Relaxed point defects in GeO2 (P3121)

Each is one defect in a periodic cell, named by the atoms that it adds and removes. Nearby atoms may have rearranged, and its site needn't be the most stable one. Unless it was free, the lattice is the bulk crystal's, which may come from another functional.

One O vacancy (Ge24O47, charge +2), loosely relaxed in r2SCAN:
71
Lattice="-4.9891 -8.6414 0 -9.9783 0 0 0 0 -11.3488" pbc="T T T"
Ge -8.736 -6.228 -11.33
Ge -11.091 -1.975 -11.239
O -4.384 -4.27 -10.945
O -1.725 -0.371 -10.866
O -9.328 -4.66 -10.812
O -6.825 -0.287 -10.79
O -8.807 -7.293 -9.93
O -6.196 -2.556 -9.891
O -11.332 -3.01 -9.823
Ge -7.69 -8.559 -9.46
Ge -10.334 -4.399 -9.383
Ge -5.275 -4.089 -9.43
Ge -7.061 -0.955 -9.158
O -11.304 -5.822 -8.996
O -6.269 -5.468 -9.016
O -3.722 -1.26 -8.945
O -8.696 -1.492 -8.842
O -6.638 -8.139 -8.117
O -4.221 -3.84 -8.061
O -9.315 -4.111 -7.952
O -11.446 -8.554 -7.91
Ge -10.987 -6.868 -7.605
Ge -6.059 -6.562 -7.608
Ge -3.512 -2.306 -7.544
Ge -8.691 -2.565 -7.412
O -4.373 -6.814 -7.174
O -9.295 -6.966 -7.13
O -6.918 -2.587 -7.11
O -1.868 -2.615 -7.024
O -11.813 -6.214 -6.187
O -6.877 -5.91 -6.179
O -4.4 -1.654 -6.163
O -9.386 -1.789 -6.011
Ge -13.494 -6.347 -5.704
Ge -8.556 -6.221 -5.716
Ge -6.055 -1.949 -5.667
Ge -11.084 -1.964 -5.567
O -9.215 -4.669 -5.198
O -1.694 -0.353 -5.19
O -4.056 -4.759 -5.109
O -6.708 -0.438 -5.07
O -13.802 -7.401 -4.313
O -8.769 -7.277 -4.303
O -6.18 -3.046 -4.279
O -11.313 -3.034 -4.183
Ge -2.783 -0.001 -3.858
Ge -10.254 -4.396 -3.798
Ge -5.219 -4.435 -3.849
Ge -7.808 -0.091 -3.74
O -11.303 -5.758 -3.407
O -3.74 -1.44 -3.435
O -6.341 -5.662 -3.32
O -8.86 -1.414 -3.252
O -6.866 -8.321 -2.363
O -9.278 -4.076 -2.352
O -11.884 -8.301 -2.268
O -4.182 -4.025 -2.292
Ge -11.222 -6.699 -1.916
Ge -6.295 -6.731 -1.904
Ge -8.685 -2.496 -1.868
Ge -3.533 -2.308 -1.936
O -4.601 -6.765 -1.371
O -6.967 -2.685 -1.416
O -9.616 -6.999 -1.3
O -1.972 -2.71 -1.278
Ge -3.808 -5.292 -0.877
O -12.106 -5.713 -0.709
O -4.461 -1.494 -0.678
O -7.095 -5.96 -0.551
O -9.426 -1.81 -0.427
Ge -6.132 -1.701 -0.249

One interstitial O atom (Ge24O49, charge -2), loosely relaxed in r2SCAN:
73
Lattice="-4.9891 -8.6414 0 -9.9783 0 0 0 0 -11.3488" pbc="T T T"
Ge -6.151 -1.876 -11.306
Ge -1.213 -1.939 -11.344
O -4.284 -4.685 -10.975
O -9.306 -4.709 -10.906
O -1.953 -0.43 -10.866
O -6.852 -0.333 -10.856
O -8.814 -7.256 -9.933
O -11.332 -2.986 -9.92
O -6.23 -2.939 -9.895
O -13.528 -6.966 -9.794
Ge -10.214 -4.271 -9.46
Ge -5.19 -4.327 -9.534
Ge -7.802 -8.597 -9.416
Ge -12.729 -8.453 -9.418
O -6.272 -5.61 -8.988
O -8.757 -1.161 -8.866
O -11.222 -5.562 -8.85
O -3.844 -1.251 -8.818
O -11.587 -8.264 -8.062
O -6.676 -8.235 -8.099
O -4.162 -3.988 -8.121
O -9.121 -3.856 -8.14
Ge -6.028 -6.671 -7.607
Ge -8.494 -2.315 -7.559
Ge -10.996 -6.699 -7.532
Ge -3.56 -2.442 -7.547
O -9.303 -6.879 -7.085
O -4.367 -6.901 -7.09
O -6.852 -2.673 -7.055
O -1.857 -2.629 -7.112
O -6.828 -5.979 -6.189
O -11.843 -6.125 -6.09
O -4.339 -1.949 -6.052
O -9.361 -1.728 -6.125
Ge -8.487 -6.194 -5.665
Ge -11.049 -1.951 -5.677
Ge -13.525 -6.366 -5.61
Ge -6.003 -2.262 -5.539
O -9.221 -4.662 -5.2
O -1.745 -0.386 -5.238
O -6.589 -0.655 -5.069
O -4.091 -4.877 -4.883
O -13.797 -7.67 -4.462
O -8.766 -7.304 -4.334
O -6.272 -3.418 -4.285
O -11.273 -3.023 -4.288
Ge -7.685 -8.588 -3.802
Ge -10.254 -4.376 -3.792
Ge -7.716 -0.222 -3.799
Ge -5.188 -4.699 -3.455
O -11.278 -5.739 -3.357
O -6.531 -5.865 -3.3
O -8.802 -1.5 -3.258
O -3.838 -1.195 -3.323
O -6.665 -8.406 -2.393
O -11.81 -8.342 -2.375
O -9.321 -4.053 -2.328
O -4.601 -3.584 -2.22
O -4.345 -5.997 -2.149
Ge -11.174 -6.765 -1.91
Ge -3.714 -2.173 -1.865
Ge -5.956 -6.849 -1.823
Ge -8.659 -2.503 -1.812
O -9.511 -7.032 -1.393
O -2.054 -2.587 -1.401
O -6.996 -2.647 -1.301
O -7.018 -5.971 -0.616
O -4.938 -7.647 -0.507
O -12.024 -6.093 -0.545
O -9.49 -1.849 -0.407
O -4.506 -1.464 -0.44
Ge -3.79 -6.324 -0.196
Ge -8.629 -6.268 -0.062

One interstitial O atom (Ge24O49, charge -1, atomic moments summing to 0.9 μB), loosely relaxed in r2SCAN:
73
Lattice="-4.9891 -8.6414 0 -9.9783 0 0 0 0 -11.3488" pbc="T T T"
Ge -11.14 -2.016 -11.331
Ge -6.123 -1.944 -11.318
O -9.212 -4.754 -10.88
O -4.178 -4.745 -10.835
O -1.786 -0.455 -10.83
O -6.796 -0.405 -10.811
O -8.758 -7.331 -9.981
O -11.316 -3.094 -9.944
O -6.263 -3.042 -9.945
O -13.618 -7.145 -9.749
Ge -10.221 -4.395 -9.479
Ge -5.207 -4.378 -9.476
Ge -12.744 -8.606 -9.394
Ge -2.773 -0.03 -9.437
O -6.281 -5.686 -8.976
O -11.255 -5.69 -8.914
O -8.842 -1.282 -8.931
O -3.823 -1.346 -8.922
O -9.211 -3.967 -8.09
O -11.679 -8.342 -7.996
O -6.745 -8.291 -8.042
O -4.262 -3.992 -8.023
Ge -6.097 -6.724 -7.567
Ge -8.625 -2.392 -7.579
Ge -11.09 -6.753 -7.525
Ge -3.623 -2.429 -7.541
O -9.402 -6.955 -7.066
O -6.94 -2.61 -7.128
O -1.942 -2.632 -7.056
O -4.446 -6.98 -7.025
O -6.921 -5.981 -6.187
O -11.922 -6.076 -6.117
O -4.446 -1.77 -6.126
O -9.427 -1.746 -6.14
Ge -8.588 -6.219 -5.683
Ge -6.135 -1.992 -5.686
Ge -13.599 -6.299 -5.62
Ge -1.129 -1.933 -5.649
O -9.287 -4.674 -5.213
O -6.732 -0.425 -5.153
O -1.745 -0.35 -5.198
O -4.212 -4.732 -5.087
O -6.415 -3.109 -4.358
O -13.818 -7.429 -4.285
O -8.775 -7.267 -4.284
O -11.303 -2.994 -4.248
Ge -7.689 -8.55 -3.766
Ge -5.342 -4.382 -3.76
Ge -10.268 -4.343 -3.778
Ge -7.743 -0.061 -3.754
O -11.297 -5.671 -3.258
O -6.349 -5.736 -3.294
O -3.79 -1.208 -3.291
O -8.809 -1.367 -3.244
O -11.714 -8.305 -2.375
O -6.648 -8.272 -2.392
O -9.232 -4.001 -2.391
O -4.458 -3.733 -2.388
Ge -11.082 -6.741 -1.856
Ge -8.616 -2.442 -1.857
Ge -3.664 -2.268 -1.897
Ge -5.871 -6.752 -1.844
O -4.167 -5.992 -1.847
O -9.383 -6.98 -1.441
O -6.937 -2.622 -1.383
O -2.01 -2.64 -1.402
O -4.68 -7.729 -0.738
O -6.863 -6.008 -0.536
O -4.464 -1.607 -0.463
O -11.864 -6.191 -0.386
O -9.446 -1.881 -0.413
Ge -8.519 -6.295 -0.057
Ge -13.615 -6.363 -0.048

One interstitial Ge atom (Ge25O48, charge +4), loosely relaxed in r2SCAN:
73
Lattice="-4.9891 -8.6414 0 -9.9783 0 0 0 0 -11.3488" pbc="T T T"
Ge -10.458 -7.214 -10.785
O -1.653 -0.52 -10.759
O -8.964 -4.857 -10.722
O -4.069 -4.788 -10.745
O -6.385 -0.224 -10.586
Ge -7.661 -6.008 -10.533
O -13.859 -7.497 -10.056
O -11.257 -3.24 -10.123
O -6.287 -3.075 -10.105
O -8.666 -7.459 -9.998
Ge -10.132 -4.377 -9.466
Ge -5.206 -4.326 -9.488
Ge -2.736 -0.328 -9.414
Ge -7.884 -0.123 -9.384
O -10.886 -6.105 -9.264
O -6.48 -5.676 -9.112
O -8.763 -1.579 -9.045
O -3.928 -1.506 -8.963
O -11.88 -8.354 -7.996
O -6.836 -8.329 -8.046
O -4.408 -4.044 -7.966
O -9.37 -4.06 -7.938
Ge -11.169 -6.847 -7.48
Ge -6.3 -6.759 -7.513
Ge -8.691 -2.471 -7.478
Ge -3.756 -2.473 -7.448
O -4.59 -6.805 -7.197
O -2.043 -2.57 -7.086
O -7.017 -2.685 -7.03
O -9.53 -7 -6.931
O -12.104 -5.78 -6.477
O -7.102 -5.92 -6.222
O -9.548 -1.584 -6.235
O -4.56 -1.638 -6.146
Ge -3.756 -6.062 -5.806
Ge -6.233 -1.883 -5.651
Ge -1.237 -1.81 -5.696
Ge -8.732 -6.16 -5.569
O -6.865 -0.267 -5.335
O -1.875 -0.22 -5.251
O -9.333 -4.559 -5.195
O -4.33 -4.501 -5.243
O -13.826 -7.126 -4.401
O -6.394 -2.868 -4.198
O -11.344 -2.815 -4.248
O -8.863 -7.16 -4.105
Ge -12.836 -8.5 -3.927
Ge -7.798 -8.551 -3.779
Ge -5.293 -4.18 -3.78
Ge -10.228 -4.073 -3.745
O -6.308 -5.557 -3.322
O -8.868 -1.154 -3.318
O -3.828 -1.247 -3.28
O -11.262 -5.42 -3.205
O -11.714 -8.199 -2.583
O -6.764 -8.215 -2.375
O -4.287 -3.873 -2.354
O -9.135 -3.792 -2.392
Ge -10.986 -6.709 -2.096
Ge -5.993 -6.689 -2.03
Ge -3.523 -2.343 -1.941
Ge -8.514 -2.205 -1.949
O -4.287 -6.92 -1.591
O -1.842 -2.634 -1.495
O -6.818 -2.282 -1.464
O -9.611 -7.126 -1.013
O -11.859 -6.351 -0.409
O -6.504 -6.023 -0.436
O -9.311 -1.674 -0.449
O -4.245 -1.664 -0.433
Ge -13.649 -6.367 -0.054
Ge -10.989 -2.028 -0.072
Ge -5.922 -1.902 -0.029

One interstitial Ge atom (Ge25O48, charge +2), relaxed in r2SCAN:
73
Lattice="-4.9891 -8.6414 0 -9.9783 0 0 0 0 -11.3488" pbc="T T T"
O -9.111 -4.6 -10.859
O -4.108 -4.716 -10.84
O -7.078 -0.606 -10.846
O -1.642 -0.411 -10.843
Ge -10.547 -7.654 -10.407
O -13.909 -7.369 -9.951
O -8.415 -7.139 -9.966
O -11.326 -3.124 -9.972
O -6.308 -3.105 -9.966
Ge -10.172 -4.338 -9.459
Ge -5.169 -4.35 -9.462
Ge -7.547 -8.621 -9.419
Ge -8.064 -0.155 -9.407
O -11.031 -5.881 -9.089
O -6.2 -5.684 -8.981
O -3.789 -1.165 -8.981
O -9.059 -1.436 -8.822
O -11.728 -8.282 -8.294
O -4.188 -3.877 -8.085
O -6.617 -8.279 -7.981
O -9.285 -4.058 -7.973
Ge -3.625 -2.284 -7.598
Ge -11.141 -6.783 -7.505
Ge -6.087 -6.664 -7.516
Ge -8.698 -2.49 -7.42
O -6.975 -2.585 -7.114
O -1.947 -2.493 -7.111
O -9.492 -7.084 -6.994
O -4.42 -6.896 -7.012
O -11.952 -5.928 -6.225
O -7.01 -5.945 -6.203
O -4.476 -1.619 -6.206
O -9.457 -1.762 -6.017
Ge -8.655 -6.251 -5.66
Ge -6.143 -1.875 -5.721
Ge -3.627 -6.157 -5.622
Ge -1.2 -1.862 -5.642
O -6.815 -0.3 -5.284
O -9.345 -4.681 -5.249
O -4.211 -4.56 -5.193
O -1.799 -0.281 -5.16
O -11.409 -2.954 -4.268
O -6.343 -2.905 -4.301
O -13.723 -7.211 -4.213
O -8.808 -7.209 -4.177
Ge -12.71 -8.594 -3.801
Ge -10.318 -4.258 -3.841
Ge -5.272 -4.214 -3.819
Ge -7.78 -8.58 -3.74
O -6.219 -5.655 -3.444
O -3.846 -1.255 -3.256
O -8.809 -1.223 -3.257
O -11.34 -5.579 -3.242
O -11.57 -8.285 -2.467
O -9.285 -3.941 -2.448
O -6.752 -8.214 -2.346
O -4.354 -3.88 -2.349
Ge -11.007 -6.705 -1.958
Ge -5.968 -6.676 -2.041
Ge -8.648 -2.382 -1.945
Ge -3.697 -2.322 -1.862
O -4.318 -6.955 -1.488
O -6.987 -2.734 -1.477
O -2.037 -2.632 -1.376
O -9.418 -6.949 -1.162
O -6.699 -5.837 -0.639
O -9.442 -1.794 -0.481
O -4.585 -1.619 -0.48
O -11.844 -6.343 -0.376
Ge -8.305 -6.057 -0.054
Ge -13.608 -6.322 -0.004
Ge -6.227 -2.095 -0.041
Ge -11.114 -2.02 0

One interstitial Ge atom (Ge25O48, charge +3, atomic moments summing to 0.9 μB), loosely relaxed in r2SCAN:
73
Lattice="-4.9891 -8.6414 0 -9.9783 0 0 0 0 -11.3488" pbc="T T T"
Ge -10.454 -7.298 -10.809
O -4.01 -4.772 -10.755
O -1.63 -0.475 -10.81
O -6.645 -0.426 -10.76
O -8.945 -4.743 -10.648
Ge -7.632 -5.88 -10.483
O -13.888 -7.473 -10.065
O -11.262 -3.16 -10.076
O -6.303 -3.17 -10.102
O -8.508 -7.353 -9.94
Ge -5.13 -4.324 -9.483
Ge -10.153 -4.312 -9.4
Ge -2.643 -0.232 -9.415
Ge -7.902 -0.13 -9.44
O -10.998 -5.899 -9.149
O -6.392 -5.657 -9.077
O -8.844 -1.521 -8.998
O -3.852 -1.408 -8.973
O -11.855 -8.305 -8.092
O -6.696 -8.349 -8.02
O -4.327 -3.981 -7.978
O -9.345 -4.001 -7.886
Ge -11.177 -6.783 -7.535
Ge -6.235 -6.746 -7.506
Ge -8.676 -2.416 -7.455
Ge -3.693 -2.398 -7.486
O -4.53 -6.764 -7.178
O -6.983 -2.625 -7.064
O -1.992 -2.533 -7.082
O -9.54 -7.025 -6.964
O -12.047 -5.833 -6.354
O -7.096 -5.939 -6.23
O -9.508 -1.574 -6.159
O -4.509 -1.622 -6.15
Ge -3.712 -6.092 -5.746
Ge -6.186 -1.867 -5.674
Ge -1.209 -1.804 -5.665
Ge -8.74 -6.196 -5.613
O -6.856 -0.277 -5.326
O -9.329 -4.595 -5.208
O -4.321 -4.535 -5.218
O -1.848 -0.226 -5.193
O -13.856 -7.197 -4.38
O -11.371 -2.864 -4.264
O -6.373 -2.872 -4.237
O -8.873 -7.178 -4.136
Ge -12.846 -8.561 -3.916
Ge -10.286 -4.159 -3.788
Ge -5.3 -4.191 -3.778
Ge -7.808 -8.546 -3.747
O -6.332 -5.552 -3.321
O -11.315 -5.519 -3.285
O -8.877 -1.228 -3.331
O -3.838 -1.248 -3.262
O -11.738 -8.262 -2.564
O -9.239 -3.876 -2.402
O -4.273 -3.892 -2.369
O -6.811 -8.175 -2.33
Ge -11.008 -6.752 -2.106
Ge -6.039 -6.646 -1.987
Ge -8.559 -2.311 -1.978
Ge -3.563 -2.347 -1.915
O -4.334 -6.916 -1.582
O -1.88 -2.615 -1.474
O -6.872 -2.54 -1.521
O -9.601 -7.122 -1.067
O -11.871 -6.334 -0.47
O -9.313 -1.726 -0.478
O -6.521 -5.885 -0.438
O -4.365 -1.709 -0.447
Ge -13.629 -6.364 -0.069
Ge -10.995 -2.014 -0.066
Ge -6.048 -2.019 -0.076

O in place of one Ge atom (Ge23O49, charge +2), loosely relaxed in r2SCAN:
72
Lattice="-4.9891 -8.6414 0 -9.9783 0 0 0 0 -11.3488" pbc="T T T"
Ge -8.559 -6.229 -11.301
Ge -13.589 -6.313 -11.224
O -9.26 -4.664 -10.902
O -1.742 -0.308 -10.902
O -4.237 -4.736 -10.788
O -6.3 -2.809 -10.124
O -8.794 -7.272 -9.906
O -11.303 -2.892 -9.935
O -13.689 -7.19 -9.558
Ge -7.72 -8.6 -9.465
Ge -10.186 -4.162 -9.484
Ge -5.319 -4.172 -9.487
O -12.774 -8.386 -9.274
O -6.285 -5.559 -8.973
O -3.77 -1.289 -8.984
O -8.678 -0.862 -9.034
O -11.236 -5.459 -8.886
O -9.032 -3.595 -8.272
O -6.701 -8.215 -8.084
O -4.335 -3.845 -8.062
O -12.055 -8.18 -8.017
Ge -11.148 -6.579 -7.561
Ge -6.114 -6.636 -7.569
Ge -3.559 -2.339 -7.585
Ge -8.473 -2.098 -7.567
O -9.532 -7.083 -7.1
O -1.874 -2.613 -7.128
O -6.802 -2.316 -7.129
O -4.506 -6.997 -6.948
O -7.029 -5.964 -6.216
O -11.96 -6.105 -6.087
O -4.307 -1.673 -6.118
O -9.379 -1.606 -6.15
Ge -8.663 -6.352 -5.717
Ge -11.07 -1.946 -5.691
Ge -13.629 -6.348 -5.562
Ge -5.963 -1.925 -5.609
O -9.429 -4.817 -5.303
O -1.665 -0.367 -5.173
O -4.222 -4.76 -5.112
O -6.594 -0.389 -4.958
O -8.771 -7.346 -4.269
O -11.321 -3.055 -4.323
O -6.3 -3.082 -4.327
O -13.729 -7.407 -4.122
Ge -10.386 -4.475 -3.868
Ge -2.707 -0.018 -3.794
Ge -5.266 -4.39 -3.74
Ge -7.804 -0.18 -3.713
O -3.761 -1.372 -3.38
O -11.371 -5.854 -3.264
O -6.221 -5.778 -3.251
O -8.834 -1.48 -3.225
O -9.399 -4.162 -2.434
O -4.238 -3.993 -2.36
O -6.731 -8.344 -2.342
O -11.636 -8.479 -2.117
Ge -3.551 -2.42 -1.985
Ge -8.705 -2.649 -1.887
Ge -6.081 -6.796 -1.814
Ge -11.036 -6.69 -1.756
O -7.009 -3.036 -1.546
O -1.91 -2.652 -1.421
O -9.375 -6.98 -1.347
O -4.433 -7.107 -1.208
O -7.074 -0.39 -0.746
O -4.469 -1.693 -0.649
O -9.404 -1.876 -0.465
O -6.889 -6.022 -0.447
Ge -6.154 -2.039 -0.375
O -11.9 -6.147 -0.332
Ge -1.136 -1.889 -0.029

O in place of one Ge atom (Ge23O49, charge -2), loosely relaxed in r2SCAN:
72
Lattice="-4.9891 -8.6414 0 -9.9783 0 0 0 0 -11.3488" pbc="T T T"
Ge -11.096 -2.174 -11.319
Ge -6.121 -1.74 -11.326
Ge -3.723 -6.341 -11.19
O -4.292 -4.684 -10.851
O -1.673 -0.557 -10.886
O -9.327 -4.824 -10.804
O -6.539 -0.162 -10.812
O -8.604 -7.355 -9.978
O -6.372 -2.934 -10.009
O -11.375 -3.243 -9.934
O -4.217 -7.28 -9.791
O -8.294 -0.246 -9.778
Ge -5.317 -4.231 -9.493
Ge -2.624 -0.07 -9.49
Ge -10.326 -4.561 -9.362
O -8.996 -1.364 -9.282
O -3.685 -1.373 -8.995
O -6.354 -5.558 -8.946
O -11.252 -5.96 -8.82
O -6.616 -8.291 -8.093
O -9.278 -3.9 -8.097
O -4.303 -3.911 -8.072
Ge -8.611 -2.296 -7.735
Ge -6.004 -6.697 -7.643
Ge -3.6 -2.386 -7.555
O -6.49 -0.126 -7.462
Ge -11.078 -7.069 -7.402
O -9.326 -6.954 -7.088
O -4.364 -6.919 -7.063
O -7.002 -2.634 -7.136
O -1.943 -2.691 -7.036
O -9.428 -1.617 -6.301
O -6.833 -6.058 -6.198
O -4.402 -1.599 -6.208
O -11.869 -6.114 -6.099
Ge -6.174 -1.484 -6.028
Ge -8.505 -6.263 -5.707
Ge -11.039 -1.971 -5.684
Ge -13.565 -6.23 -5.636
O -9.224 -4.737 -5.194
O -4.161 -4.616 -5.24
O -1.694 -0.411 -5.17
O -6.613 -0.168 -4.915
O -6.276 -2.752 -4.583
O -8.704 -7.29 -4.282
O -11.182 -3.031 -4.275
O -13.877 -7.285 -4.239
Ge -5.321 -4.077 -3.999
Ge -7.668 -8.614 -3.771
Ge -10.202 -4.409 -3.763
Ge -12.812 -8.586 -3.683
O -6.304 -5.463 -3.421
O -8.845 -1.328 -3.285
O -11.291 -5.655 -3.157
O -3.707 -1.279 -3.234
O -4.348 -3.864 -2.522
O -6.645 -8.118 -2.43
O -9.103 -4.025 -2.431
O -11.935 -8.222 -2.202
Ge -6.049 -6.505 -2.015
Ge -8.55 -2.428 -1.922
Ge -3.627 -2.408 -1.875
Ge -11.205 -6.706 -1.712
O -9.499 -7.003 -1.365
O -4.423 -6.801 -1.424
O -1.964 -2.776 -1.405
O -6.871 -2.507 -1.431
O -6.967 -5.905 -0.614
O -9.447 -1.919 -0.505
O -4.395 -1.745 -0.45
O -12.014 -6.003 -0.319
Ge -8.575 -6.302 -0.034

O in place of one Ge atom (Ge23O49, charge +1, atomic moments summing to 0.9 μB), loosely relaxed in r2SCAN:
72
Lattice="-4.9891 -8.6414 0 -9.9783 0 0 0 0 -11.3488" pbc="T T T"
Ge -8.61 -6.236 -11.321
Ge -1.147 -1.954 -11.34
Ge -3.789 -6.141 -11.235
O -4.384 -4.475 -10.976
O -9.307 -4.684 -10.876
O -1.755 -0.357 -10.932
O -6.329 -2.641 -10.078
O -8.769 -7.275 -9.916
O -11.316 -2.955 -9.895
O -4.161 -6.973 -9.729
Ge -7.664 -8.573 -9.477
Ge -5.33 -4.044 -9.54
Ge -10.225 -4.254 -9.426
O -12.599 -8.614 -9.022
O -6.34 -5.388 -8.977
O -3.712 -1.242 -8.951
O -11.248 -5.579 -8.856
O -8.666 -0.851 -8.753
O -6.602 -8.146 -8.15
O -9.072 -3.727 -8.203
O -4.287 -3.809 -8.131
O -11.927 -8.335 -7.78
Ge -5.99 -6.563 -7.681
Ge -3.526 -2.325 -7.581
Ge -11.119 -6.699 -7.517
Ge -8.446 -2.227 -7.548
O -9.448 -7.071 -7.11
O -1.852 -2.637 -7.118
O -6.777 -2.487 -7.093
O -4.385 -6.908 -7.047
O -6.906 -6.006 -6.256
O -9.316 -1.772 -6.085
O -4.3 -1.674 -6.12
O -11.872 -6.094 -6.04
Ge -8.543 -6.361 -5.757
Ge -11.015 -2.039 -5.669
Ge -13.565 -6.331 -5.599
Ge -5.96 -1.939 -5.622
O -9.303 -4.848 -5.249
O -1.593 -0.45 -5.166
O -4.183 -4.756 -5.119
O -6.584 -0.412 -4.948
O -8.698 -7.389 -4.331
O -11.305 -3.157 -4.325
O -6.274 -3.064 -4.306
O -13.747 -7.431 -4.197
Ge -10.336 -4.55 -3.862
Ge -5.254 -4.393 -3.769
Ge -2.668 -0.067 -3.827
Ge -7.817 -0.18 -3.728
O -3.719 -1.414 -3.401
O -11.383 -5.876 -3.264
O -6.29 -5.736 -3.322
O -8.84 -1.477 -3.208
O -6.724 -8.335 -2.369
O -9.388 -4.18 -2.412
O -4.251 -3.993 -2.377
O -11.725 -8.433 -2.114
Ge -3.583 -2.423 -1.967
Ge -6.115 -6.755 -1.887
Ge -8.713 -2.657 -1.881
Ge -11.166 -6.647 -1.697
O -7.015 -3.005 -1.51
O -4.44 -6.901 -1.36
O -1.955 -2.686 -1.38
O -9.504 -6.982 -1.312
O -7.148 -0.337 -0.776
O -4.524 -1.599 -0.707
O -6.961 -6.027 -0.517
O -9.424 -1.914 -0.451
Ge -6.197 -1.947 -0.36
O -12.036 -6.037 -0.321

O in place of one Ge atom (Ge23O49, charge -1, atomic moments summing to 0.9 μB), loosely relaxed in r2SCAN:
72
Lattice="-4.9891 -8.6414 0 -9.9783 0 0 0 0 -11.3488" pbc="T T T"
Ge -13.545 -6.509 -11.254
Ge -11.1 -2.12 -11.316
O -6.76 -0.274 -10.974
O -9.291 -4.819 -10.812
O -1.675 -0.516 -10.841
O -4.174 -4.943 -10.727
O -6.304 -3.054 -10.054
O -8.669 -7.378 -9.998
O -11.387 -3.242 -9.974
O -14.056 -7.656 -9.872
Ge -5.274 -4.352 -9.479
Ge -2.673 -0.067 -9.462
Ge -10.344 -4.565 -9.41
O -8.214 -0.061 -9.361
O -9.072 -1.197 -9.152
O -6.306 -5.691 -8.967
O -3.719 -1.402 -9.021
O -11.266 -5.969 -8.861
O -9.317 -3.873 -8.135
O -4.305 -3.949 -8.06
O -6.703 -8.298 -8.032
Ge -8.686 -2.297 -7.687
Ge -3.616 -2.406 -7.575
Ge -6.074 -6.721 -7.548
O -6.348 -0.109 -7.516
Ge -11.037 -7.039 -7.41
O -7.042 -2.586 -7.187
O -9.299 -6.82 -7.098
O -1.949 -2.663 -7.061
O -4.405 -6.953 -7.047
O -9.474 -1.602 -6.264
O -4.4 -1.635 -6.21
O -11.884 -6.106 -6.134
O -6.85 -5.968 -6.145
Ge -6.168 -1.498 -6.049
Ge -8.535 -6.158 -5.673
Ge -1.134 -1.913 -5.685
Ge -13.569 -6.239 -5.64
O -4.17 -4.625 -5.254
O -9.238 -4.621 -5.184
O -1.747 -0.34 -5.191
O -6.723 -0.17 -5.021
O -6.28 -2.755 -4.603
O -8.75 -7.215 -4.274
O -11.267 -2.961 -4.268
O -13.857 -7.251 -4.205
Ge -5.305 -4.065 -4.002
Ge -7.703 -8.539 -3.778
Ge -10.253 -4.315 -3.773
Ge -12.813 -8.586 -3.691
O -6.269 -5.443 -3.366
O -11.295 -5.622 -3.208
O -8.865 -1.289 -3.234
O -3.76 -1.191 -3.237
O -4.307 -3.825 -2.54
O -6.652 -8.102 -2.44
O -9.204 -3.978 -2.395
O -11.799 -8.245 -2.283
Ge -6.016 -6.519 -1.99
Ge -8.586 -2.41 -1.89
Ge -3.617 -2.346 -1.913
Ge -11.083 -6.712 -1.827
O -6.895 -2.593 -1.462
O -9.392 -6.977 -1.419
O -4.395 -6.944 -1.404
O -1.952 -2.679 -1.426
O -6.889 -5.934 -0.553
O -4.416 -1.747 -0.461
O -11.892 -6.115 -0.362
O -9.422 -1.881 -0.434
Ge -8.529 -6.298 -0.029
Ge -6.131 -1.862 -0.018

Ge in place of one O atom (Ge25O47, charge +2), loosely relaxed in r2SCAN:
72
Lattice="-4.9891 -8.6414 0 -9.9783 0 0 0 0 -11.3488" pbc="T T T"
Ge -13.569 -6.596 -11.282
O -9.161 -4.656 -10.917
O -6.637 -0.372 -10.948
O -1.732 -0.356 -10.848
O -4.253 -5.013 -10.7
O -6.427 -3.044 -10.06
O -11.286 -3.003 -9.976
O -8.798 -7.273 -9.915
Ge -12.785 -8.472 -9.728
Ge -5.462 -4.38 -9.562
Ge -7.772 -8.637 -9.478
Ge -10.078 -4.185 -9.504
O -3.866 -1.297 -8.983
O -8.84 -1.094 -9.046
O -6.378 -5.712 -8.9
O -11.046 -5.555 -8.849
Ge -13.169 -5.597 -8.388
O -11.752 -8.178 -8.258
O -4.296 -3.909 -8.177
O -9.087 -3.774 -8.13
O -6.793 -8.315 -8.025
Ge -10.876 -6.831 -7.585
Ge -3.643 -2.312 -7.571
Ge -8.571 -2.157 -7.648
Ge -6.264 -6.744 -7.464
O -6.897 -2.432 -7.171
O -1.981 -2.656 -7.109
O -4.534 -6.856 -7.03
O -9.337 -7.121 -6.891
O -12.141 -5.946 -6.553
O -9.462 -1.596 -6.228
O -6.969 -5.978 -6.059
O -4.428 -1.735 -6.119
Ge -6.12 -1.932 -5.669
Ge -1.139 -1.918 -5.717
Ge -3.654 -6.298 -5.557
Ge -8.607 -6.266 -5.488
O -9.395 -4.734 -5.215
O -1.816 -0.366 -5.208
O -6.73 -0.349 -5.179
O -4.234 -4.706 -5.148
O -6.361 -3.063 -4.334
O -11.328 -2.965 -4.306
O -13.761 -7.371 -4.21
O -8.803 -7.334 -4.121
Ge -10.33 -4.307 -3.766
Ge -5.294 -4.344 -3.758
Ge -7.719 -0.076 -3.737
Ge -2.775 -0.072 -3.745
O -11.338 -5.687 -3.317
O -6.269 -5.735 -3.288
O -8.799 -1.39 -3.321
O -3.838 -1.395 -3.285
O -11.707 -8.317 -2.352
O -9.275 -3.999 -2.391
O -4.277 -4.017 -2.358
O -6.749 -8.362 -2.348
Ge -6.11 -6.791 -1.875
Ge -11.111 -6.724 -1.888
Ge -3.593 -2.463 -1.902
Ge -8.624 -2.437 -1.906
O -6.925 -2.653 -1.491
O -4.459 -7.147 -1.361
O -9.436 -6.955 -1.395
O -1.907 -2.656 -1.435
O -11.972 -6.055 -0.491
O -6.904 -6.069 -0.466
O -9.41 -1.725 -0.488
O -4.388 -1.863 -0.44
Ge -6.105 -1.958 -0.096
Ge -8.597 -6.263 -0.017
Ge -1.125 -1.926 -0.033
